Relaxed structures from a DFT study of RuH2(PF3)3 adsorbed on Ru(0001)

They can include metastable forms and reference structures, such as a clean host or a free molecule. Learned potentials proposed many of the starting structures, and made any amorphous part.

A slab (F9H2P3Ru101), relaxed in rev-vdW-DF2 with the first 50 atoms held:
115
Lattice="13.5531 0 0 -6.7765 11.7373 0 0 0 25" pbc="T T F"
Ru 0 1.565 6
Ru 2.711 1.565 6
Ru 5.421 1.565 6
Ru 8.132 1.565 6
Ru 10.842 1.565 6
Ru -1.355 3.912 6
Ru 1.355 3.912 6
Ru 4.066 3.912 6
Ru 6.777 3.912 6
Ru 9.487 3.912 6
Ru -2.711 6.26 6
Ru 0 6.26 6
Ru 2.711 6.26 6
Ru 5.421 6.26 6
Ru 8.132 6.26 6
Ru -4.066 8.607 6
Ru -1.355 8.607 6
Ru 1.355 8.607 6
Ru 4.066 8.607 6
Ru 6.776 8.607 6
Ru -5.421 10.955 6
Ru -2.711 10.955 6
Ru 0 10.955 6
Ru 2.711 10.955 6
Ru 5.421 10.955 6
Ru 1.355 0.782 8.138
Ru 4.066 0.782 8.138
Ru 6.777 0.782 8.138
Ru 9.487 0.782 8.138
Ru 12.198 0.782 8.138
Ru 0 3.13 8.138
Ru 2.711 3.13 8.138
Ru 5.421 3.13 8.138
Ru 8.132 3.13 8.138
Ru 10.843 3.13 8.138
Ru -1.355 5.477 8.138
Ru 1.355 5.477 8.138
Ru 4.066 5.477 8.138
Ru 6.777 5.477 8.138
Ru 9.487 5.477 8.138
Ru -2.711 7.825 8.138
Ru 0 7.825 8.138
Ru 2.711 7.825 8.138
Ru 5.421 7.825 8.138
Ru 8.132 7.825 8.138
Ru -4.066 10.172 8.138
Ru -1.355 10.172 8.138
Ru 1.355 10.172 8.138
Ru 4.066 10.172 8.138
Ru 6.777 10.172 8.138
Ru -0.003 1.565 10.272
Ru 2.709 1.563 10.278
Ru 5.423 1.558 10.268
Ru 8.134 1.564 10.273
Ru 10.841 1.565 10.275
Ru -1.357 3.912 10.278
Ru 1.351 3.914 10.279
Ru 4.065 3.913 10.261
Ru 6.779 3.911 10.276
Ru 9.488 3.913 10.277
Ru -2.713 6.259 10.278
Ru -0.006 6.262 10.274
Ru 2.703 6.266 10.268
Ru 5.422 6.263 10.275
Ru 8.134 6.262 10.279
Ru -4.068 8.607 10.279
Ru -1.355 8.608 10.276
Ru 1.354 8.61 10.277
Ru 4.065 8.611 10.274
Ru 6.777 8.609 10.277
Ru -5.423 10.956 10.278
Ru -2.712 10.951 10.273
Ru 0.001 10.954 10.278
Ru 2.711 10.956 10.275
Ru 5.42 10.955 10.275
Ru 4.068 0.738 12.348
Ru 1.34 0.777 12.342
Ru 6.789 0.772 12.339
Ru 9.489 0.781 12.342
Ru 12.197 0.782 12.341
Ru -0.014 3.121 12.342
Ru 5.469 3.124 12.349
Ru 8.144 3.122 12.34
Ru 10.845 3.131 12.341
Ru -1.356 5.474 12.342
Ru 1.313 5.502 12.347
Ru 4.084 5.521 12.347
Ru 6.783 5.481 12.347
Ru 9.488 5.476 12.342
Ru -2.71 7.825 12.339
Ru 0.004 7.825 12.341
Ru 2.707 7.841 12.34
Ru 5.419 7.838 12.339
Ru 8.132 7.826 12.342
Ru -4.071 10.176 12.342
Ru -1.352 10.176 12.34
Ru 1.353 10.172 12.342
Ru 4.066 10.175 12.341
Ru 6.779 10.174 12.34
Ru 2.688 3.118 12.375
H 4.063 2.422 13.549
H 2.778 4.66 13.547
Ru 4.237 4.013 14.646
F 6.303 1.588 15.54
F 7.446 3.691 15.47
F 5.592 6.945 15.462
F 3.2 7.025 15.54
P 5.979 3.13 15.668
P 4.366 5.964 15.664
F 2.43 1.614 15.966
P 2.736 3.16 16.028
F 1.249 3.682 15.961
F 5.98 3.195 17.247
F 4.428 5.933 17.242
F 2.934 3.277 17.586

A slab (F9H2P3Ru101), relaxed in rev-vdW-DF2 with the first 50 atoms held:
115
Lattice="13.5531 0 0 -6.7765 11.7373 0 0 0 25" pbc="T T F"
Ru 0 1.565 6
Ru 2.711 1.565 6
Ru 5.421 1.565 6
Ru 8.132 1.565 6
Ru 10.842 1.565 6
Ru -1.355 3.912 6
Ru 1.355 3.912 6
Ru 4.066 3.912 6
Ru 6.777 3.912 6
Ru 9.487 3.912 6
Ru -2.711 6.26 6
Ru 0 6.26 6
Ru 2.711 6.26 6
Ru 5.421 6.26 6
Ru 8.132 6.26 6
Ru -4.066 8.607 6
Ru -1.355 8.607 6
Ru 1.355 8.607 6
Ru 4.066 8.607 6
Ru 6.776 8.607 6
Ru -5.421 10.955 6
Ru -2.711 10.955 6
Ru 0 10.955 6
Ru 2.711 10.955 6
Ru 5.421 10.955 6
Ru 1.355 0.782 8.138
Ru 4.066 0.782 8.138
Ru 6.777 0.782 8.138
Ru 9.487 0.782 8.138
Ru 12.198 0.782 8.138
Ru 0 3.13 8.138
Ru 2.711 3.13 8.138
Ru 5.421 3.13 8.138
Ru 8.132 3.13 8.138
Ru 10.843 3.13 8.138
Ru -1.355 5.477 8.138
Ru 1.355 5.477 8.138
Ru 4.066 5.477 8.138
Ru 6.777 5.477 8.138
Ru 9.487 5.477 8.138
Ru -2.711 7.825 8.138
Ru 0 7.825 8.138
Ru 2.711 7.825 8.138
Ru 5.421 7.825 8.138
Ru 8.132 7.825 8.138
Ru -4.066 10.172 8.138
Ru -1.355 10.172 8.138
Ru 1.355 10.172 8.138
Ru 4.066 10.172 8.138
Ru 6.777 10.172 8.138
Ru -0.002 1.566 10.277
Ru 2.709 1.566 10.277
Ru 5.42 1.565 10.276
Ru 8.13 1.566 10.277
Ru 10.841 1.566 10.274
Ru -1.358 3.913 10.276
Ru 1.351 3.913 10.28
Ru 4.064 3.913 10.283
Ru 6.777 3.913 10.279
Ru 9.486 3.913 10.276
Ru -2.712 6.259 10.276
Ru -0.003 6.26 10.272
Ru 2.706 6.255 10.27
Ru 5.422 6.257 10.271
Ru 8.132 6.261 10.27
Ru -4.067 8.607 10.28
Ru -1.358 8.606 10.28
Ru 1.346 8.609 10.279
Ru 4.068 8.619 10.262
Ru 6.786 8.612 10.275
Ru -5.418 10.959 10.275
Ru -2.712 10.954 10.276
Ru -0.007 10.96 10.279
Ru 2.711 10.955 10.272
Ru 5.416 10.955 10.277
Ru 1.354 0.785 12.337
Ru 4.065 0.782 12.339
Ru 6.774 0.789 12.34
Ru 9.49 0.789 12.339
Ru 12.192 0.79 12.338
Ru -0.001 3.128 12.342
Ru 2.706 3.131 12.342
Ru 5.422 3.131 12.342
Ru 8.132 3.128 12.342
Ru 10.841 3.13 12.341
Ru 4.07 5.438 12.337
Ru -1.355 5.478 12.343
Ru 1.341 5.462 12.338
Ru 6.789 5.461 12.338
Ru 9.484 5.476 12.343
Ru -2.714 7.825 12.343
Ru -0.024 7.819 12.338
Ru 2.686 7.827 12.35
Ru 8.149 7.817 12.339
Ru -4.066 10.17 12.341
Ru -1.36 10.17 12.34
Ru 1.324 10.193 12.337
Ru 6.793 10.187 12.336
Ru 5.425 7.813 12.351
Ru 4.07 10.178 12.374
H 5.046 7.226 14.001
H 2.546 7.913 14.109
Ru 4.113 8.602 14.713
F 1.39 10.417 15.245
F 6.785 10.557 15.249
F 10.145 0.008 15.565
P 2.921 10.232 15.619
F 7.203 8.258 15.739
P 5.987 9.257 15.684
F 3.705 5.544 15.814
P 3.629 7.064 16.235
F 2.174 7.046 16.84
F 5.919 9.599 17.222
F 2.718 10.169 17.187
F 4.431 6.956 17.588

A slab (F9H2P3Ru101), relaxed in rev-vdW-DF2 with the first 50 atoms held:
115
Lattice="13.5531 0 0 -6.7765 11.7373 0 0 0 25" pbc="T T F"
Ru 0 1.565 6
Ru 2.711 1.565 6
Ru 5.421 1.565 6
Ru 8.132 1.565 6
Ru 10.842 1.565 6
Ru -1.355 3.912 6
Ru 1.355 3.912 6
Ru 4.066 3.912 6
Ru 6.777 3.912 6
Ru 9.487 3.912 6
Ru -2.711 6.26 6
Ru 0 6.26 6
Ru 2.711 6.26 6
Ru 5.421 6.26 6
Ru 8.132 6.26 6
Ru -4.066 8.607 6
Ru -1.355 8.607 6
Ru 1.355 8.607 6
Ru 4.066 8.607 6
Ru 6.776 8.607 6
Ru -5.421 10.955 6
Ru -2.711 10.955 6
Ru 0 10.955 6
Ru 2.711 10.955 6
Ru 5.421 10.955 6
Ru 1.355 0.782 8.138
Ru 4.066 0.782 8.138
Ru 6.777 0.782 8.138
Ru 9.487 0.782 8.138
Ru 12.198 0.782 8.138
Ru 0 3.13 8.138
Ru 2.711 3.13 8.138
Ru 5.421 3.13 8.138
Ru 8.132 3.13 8.138
Ru 10.843 3.13 8.138
Ru -1.355 5.477 8.138
Ru 1.355 5.477 8.138
Ru 4.066 5.477 8.138
Ru 6.777 5.477 8.138
Ru 9.487 5.477 8.138
Ru -2.711 7.825 8.138
Ru 0 7.825 8.138
Ru 2.711 7.825 8.138
Ru 5.421 7.825 8.138
Ru 8.132 7.825 8.138
Ru -4.066 10.172 8.138
Ru -1.355 10.172 8.138
Ru 1.355 10.172 8.138
Ru 4.066 10.172 8.138
Ru 6.777 10.172 8.138
Ru 0 1.566 10.276
Ru 2.709 1.565 10.276
Ru 5.418 1.566 10.279
Ru 8.131 1.565 10.283
Ru 10.845 1.565 10.28
Ru -1.355 3.913 10.271
Ru 1.354 3.911 10.277
Ru 4.063 3.914 10.271
Ru 6.774 3.909 10.271
Ru 9.489 3.908 10.27
Ru -2.704 6.261 10.279
Ru 0 6.258 10.28
Ru 2.709 6.259 10.28
Ru 5.409 6.265 10.275
Ru 8.126 6.272 10.262
Ru -4.069 8.607 10.271
Ru -1.352 8.612 10.279
Ru 1.355 8.607 10.276
Ru 4.06 8.612 10.276
Ru 6.78 8.609 10.278
Ru -5.423 10.956 10.274
Ru -2.711 10.956 10.277
Ru 0 10.955 10.276
Ru 2.71 10.956 10.276
Ru 5.42 10.956 10.277
Ru 1.356 0.782 12.34
Ru 4.066 0.78 12.341
Ru 6.774 0.784 12.343
Ru 9.49 0.784 12.342
Ru 12.198 0.78 12.343
Ru -0.002 3.131 12.344
Ru 2.712 3.128 12.342
Ru 5.408 3.115 12.338
Ru 8.13 3.09 12.336
Ru 10.856 3.114 12.338
Ru -1.333 5.471 12.338
Ru 1.358 5.478 12.343
Ru 4.048 5.471 12.339
Ru 9.508 5.479 12.349
Ru -2.682 7.844 12.337
Ru 0.003 7.822 12.34
Ru 2.709 7.824 12.342
Ru 5.402 7.841 12.335
Ru -4.071 10.178 12.338
Ru -1.355 10.179 12.339
Ru 1.357 10.172 12.339
Ru 4.066 10.174 12.338
Ru 6.78 10.181 12.339
Ru 6.769 5.465 12.351
Ru 8.128 7.831 12.375
H 7.13 4.887 14.006
H 9.647 5.564 14.109
Ru 8.079 6.254 14.713
F -2.739 8.05 15.252
F 5.419 8.222 15.256
P -4.27 7.872 15.626
F -4.71 9.387 15.579
F 4.988 5.925 15.741
P 6.21 6.917 15.687
F 8.459 3.188 15.8
P 8.554 4.706 16.227
F 10.013 4.668 16.823
F 6.282 7.254 17.226
F -4.067 7.799 17.193
F 7.759 4.6 17.584

A slab (F9H2P3Ru101), relaxed in rev-vdW-DF2 with the first 50 atoms held:
115
Lattice="13.5531 0 0 -6.7765 11.7373 0 0 0 25" pbc="T T F"
Ru 0 1.565 6
Ru 2.711 1.565 6
Ru 5.421 1.565 6
Ru 8.132 1.565 6
Ru 10.842 1.565 6
Ru -1.355 3.912 6
Ru 1.355 3.912 6
Ru 4.066 3.912 6
Ru 6.777 3.912 6
Ru 9.487 3.912 6
Ru -2.711 6.26 6
Ru 0 6.26 6
Ru 2.711 6.26 6
Ru 5.421 6.26 6
Ru 8.132 6.26 6
Ru -4.066 8.607 6
Ru -1.355 8.607 6
Ru 1.355 8.607 6
Ru 4.066 8.607 6
Ru 6.776 8.607 6
Ru -5.421 10.955 6
Ru -2.711 10.955 6
Ru 0 10.955 6
Ru 2.711 10.955 6
Ru 5.421 10.955 6
Ru 1.355 0.782 8.138
Ru 4.066 0.782 8.138
Ru 6.777 0.782 8.138
Ru 9.487 0.782 8.138
Ru 12.198 0.782 8.138
Ru 0 3.13 8.138
Ru 2.711 3.13 8.138
Ru 5.421 3.13 8.138
Ru 8.132 3.13 8.138
Ru 10.843 3.13 8.138
Ru -1.355 5.477 8.138
Ru 1.355 5.477 8.138
Ru 4.066 5.477 8.138
Ru 6.777 5.477 8.138
Ru 9.487 5.477 8.138
Ru -2.711 7.825 8.138
Ru 0 7.825 8.138
Ru 2.711 7.825 8.138
Ru 5.421 7.825 8.138
Ru 8.132 7.825 8.138
Ru -4.066 10.172 8.138
Ru -1.355 10.172 8.138
Ru 1.355 10.172 8.138
Ru 4.066 10.172 8.138
Ru 6.777 10.172 8.138
Ru -0.003 1.567 10.281
Ru 2.71 1.56 10.263
Ru 5.423 1.561 10.272
Ru 8.132 1.564 10.276
Ru 10.84 1.562 10.29
Ru -1.348 3.909 10.262
Ru 1.359 3.917 10.28
Ru 4.06 3.901 10.261
Ru 6.779 3.911 10.269
Ru 9.483 3.909 10.264
Ru -2.711 6.266 10.27
Ru 0.01 6.253 10.309
Ru 2.718 6.261 10.261
Ru 5.431 6.265 10.274
Ru 8.133 6.262 10.291
Ru -4.069 8.606 10.279
Ru -1.366 8.613 10.277
Ru 1.338 8.606 10.255
Ru 4.066 8.611 10.272
Ru 6.778 8.612 10.277
Ru -5.424 10.953 10.275
Ru -2.712 10.957 10.274
Ru -0.003 10.961 10.27
Ru 2.709 10.962 10.275
Ru 5.426 10.958 10.28
Ru 1.351 0.786 12.338
Ru 4.067 0.787 12.335
Ru 6.775 0.782 12.341
Ru 9.48 0.778 12.341
Ru 12.207 0.786 12.341
Ru 0.018 3.092 12.341
Ru 5.438 3.114 12.332
Ru 8.105 3.115 12.333
Ru 10.84 3.131 12.342
Ru -1.393 5.467 12.339
Ru 6.794 5.455 12.34
Ru 9.5 5.472 12.341
Ru 8.135 7.829 12.341
Ru -2.729 7.865 12.335
Ru -0.037 7.87 12.341
Ru 2.703 7.928 12.328
Ru -4.066 10.177 12.34
Ru -1.356 10.184 12.335
Ru 1.355 10.175 12.33
Ru 4.066 10.185 12.339
Ru 6.776 10.168 12.341
Ru 2.715 3.071 12.35
Ru 4.161 5.436 12.362
Ru 5.406 7.825 12.384
Ru 1.31 5.491 12.505
H 2.801 4.674 13.388
H 4.939 6.535 13.713
F -2.71 4.707 13.991
Ru 3.141 6.61 14.57
P 0.992 6.127 14.663
F -0.064 7.276 15.078
F 1.94 9.473 15.64
F 4.324 9.482 15.603
F 0.457 5.062 15.723
P 3.137 8.447 15.754
F 3.756 3.706 15.992
P 3.887 5.272 16.175
F 5.417 5.315 16.563
F 3.153 8.354 17.33
F 3.287 5.366 17.628
